Relaxed structures: F-43m BeS(110) on C2/m SrBi2O4(100)

3 cells of BeS(110) on 2 of SrBi2O4(100), with [1-1-2] along [001]; the film is strained by +2.9% and +1.3% in the plane and −0.7% along its normal. The learned potential PET-MAD placed the film on the substrate, for up to three pairs of terminations. DFT then relaxed up to 6 Å on each side of the interface, with the rest of the substrate held and the rest of the film rigid, and the same atoms of each slab alone.

The interface (33 Be, 16 Bi, 32 O, 33 S and 8 Sr atoms), relaxed in r2SCAN+rVV10:
122
Lattice="0 6.0357 0 -8.6748 0 0 0 0 50.4" pbc="T T F"
Bi -6.505 3.102 7.186
Bi -2.168 3.102 7.186
O -8.671 3.734 7.484
O -4.334 3.734 7.484
O -6.504 5.21 7.53
O -2.167 5.21 7.53
Bi -4.338 5.894 7.611
Bi -0.001 5.894 7.611
O -6.504 2.382 9.081
O -2.166 2.382 9.081
O -4.337 5.843 9.625
O 0.001 5.843 9.625
Sr -8.674 3.428 10.244
Sr -4.336 3.428 10.244
Sr -6.505 0.557 10.766
Sr -2.167 0.557 10.766
O -6.506 4.189 11.394
O -2.169 4.189 11.394
O -4.337 1.597 11.934
O 0 1.597 11.934
Bi -6.506 4.112 13.409
Bi -2.169 4.112 13.409
O -6.506 0.244 13.561
O -2.169 0.244 13.561
O -4.337 4.797 13.555
O 0 4.797 13.555
Bi -4.337 0.891 13.848
Bi 0 0.891 13.848
Bi -4.337 3.786 16.737
Bi 0 3.786 16.737
O -6.506 4.433 17.023
O -2.169 4.433 17.023
O -4.337 5.916 17.03
O 0 5.916 17.03
Bi -6.506 0.565 17.176
Bi -2.169 0.565 17.176
O -4.337 3.08 18.651
O 0 3.08 18.651
O -6.494 0.53 19.206
O -2.178 0.468 19.17
Sr -2.148 4.122 19.838
Sr -6.581 4.155 19.891
Sr -4.245 1.188 20.271
Sr -0.049 1.224 20.306
O -4.384 4.78 20.884
O -0.022 4.935 20.972
O -2.104 2.255 21.405
O -7.302 2.427 22.085
O -6.614 5.466 22.799
O -2.157 5.511 22.812
O -4.394 0.976 22.898
Bi -4.32 4.841 22.9
Bi -8.616 4.488 22.964
Bi -2.284 1.517 23.332
Bi -6.642 1.335 23.732
O -8.645 0.466 24.385
Be -0.357 0.785 25.866
S -8.365 2.85 26.11
S -5.471 4.797 26.108
S -2.586 0.676 26.176
Be -6.414 3.055 26.582
Be -3.501 4.991 26.604
S -8.349 5.81 27.748
Be -3.288 1.737 27.821
S -5.458 1.753 27.834
Be -0.382 3.816 27.804
Be -6.241 5.801 27.821
S -2.55 3.723 27.853
S -2.563 0.744 29.546
Be -0.393 0.759 29.491
S -8.352 2.776 29.532
S -5.462 4.782 29.533
Be -6.205 2.777 29.563
Be -3.301 4.781 29.561
S -5.456 1.758 31.236
Be -3.299 1.765 31.236
S -2.564 3.769 31.236
Be -0.408 3.777 31.236
S -8.347 5.781 31.236
Be -6.191 5.789 31.236
S -2.564 0.752 32.944
Be -0.408 0.759 32.945
S -8.347 2.764 32.944
Be -6.191 2.771 32.945
S -5.456 4.775 32.944
Be -3.299 4.783 32.945
S -5.456 1.758 34.653
Be -3.299 1.765 34.653
S -2.564 3.769 34.653
Be -0.408 3.777 34.653
S -8.347 5.781 34.653
Be -6.191 5.789 34.653
S -2.564 0.752 36.361
Be -0.408 0.759 36.361
S -8.347 2.764 36.361
Be -6.191 2.771 36.361
S -5.456 4.775 36.361
Be -3.299 4.783 36.361
S -5.456 1.758 38.069
Be -3.299 1.765 38.069
S -2.564 3.769 38.069
Be -0.408 3.777 38.069
S -8.347 5.781 38.069
Be -6.191 5.789 38.069
S -2.569 0.757 39.777
Be -0.411 0.762 39.751
S -8.353 2.769 39.777
Be -6.195 2.774 39.751
S -5.461 4.781 39.777
Be -3.303 4.786 39.751
S -5.455 1.756 41.473
Be -3.301 1.769 41.517
S -2.563 3.768 41.473
Be -0.409 3.781 41.517
S -8.346 5.78 41.473
Be -6.192 5.793 41.517
Be -0.614 1.037 42.758
Be -6.398 3.049 42.758
Be -3.506 5.061 42.758
S -2.591 0.786 43.231
S -8.374 2.798 43.231
S -5.483 4.81 43.231

The strained slab of F-43m BeS(110) alone (33 Be and 33 S atoms), relaxed in r2SCAN+rVV10:
66
Lattice="0 6.0357 0 -8.6748 0 0 0 0 30.24" pbc="T T F"
S -2.578 0.78 6.536
S -8.361 2.792 6.535
S -5.469 4.804 6.535
Be -0.596 1.024 6.987
Be -6.38 3.036 6.987
Be -3.488 5.048 6.987
Be -3.295 1.766 8.241
Be -0.403 3.778 8.24
Be -6.186 5.79 8.24
S -5.45 1.755 8.29
S -2.559 3.767 8.291
S -8.342 5.779 8.291
S -2.567 0.76 9.997
Be -0.405 0.763 10.016
S -8.35 2.773 9.997
Be -6.189 2.774 10.016
S -5.459 4.784 9.997
Be -3.298 4.786 10.016
S -5.451 1.759 11.703
Be -3.295 1.766 11.703
S -2.559 3.771 11.703
Be -0.403 3.778 11.703
S -8.342 5.782 11.703
Be -6.186 5.79 11.703
S -2.559 0.753 13.411
Be -0.403 0.76 13.411
S -8.342 2.765 13.411
Be -6.186 2.772 13.411
S -5.451 4.777 13.411
Be -3.295 4.784 13.411
S -5.451 1.759 15.119
Be -3.295 1.766 15.119
S -2.559 3.771 15.119
Be -0.403 3.778 15.119
S -8.342 5.782 15.119
Be -6.186 5.79 15.119
S -2.559 0.753 16.828
Be -0.403 0.76 16.828
S -8.342 2.765 16.828
Be -6.186 2.772 16.828
S -5.451 4.777 16.828
Be -3.295 4.784 16.828
S -5.451 1.759 18.536
Be -3.295 1.766 18.536
S -2.559 3.771 18.536
Be -0.403 3.778 18.536
S -8.342 5.782 18.536
Be -6.186 5.79 18.536
S -2.565 0.758 20.243
Be -0.407 0.763 20.218
S -8.348 2.77 20.243
Be -6.19 2.775 20.218
S -5.456 4.782 20.243
Be -3.298 4.787 20.218
S -5.45 1.757 21.94
S -2.558 3.769 21.94
S -8.342 5.781 21.94
Be -3.296 1.77 21.984
Be -0.404 3.782 21.984
Be -6.188 5.794 21.984
Be -0.61 1.038 23.225
Be -6.393 3.05 23.225
Be -3.501 5.062 23.225
S -2.586 0.787 23.698
S -8.37 2.799 23.698
S -5.478 4.811 23.698
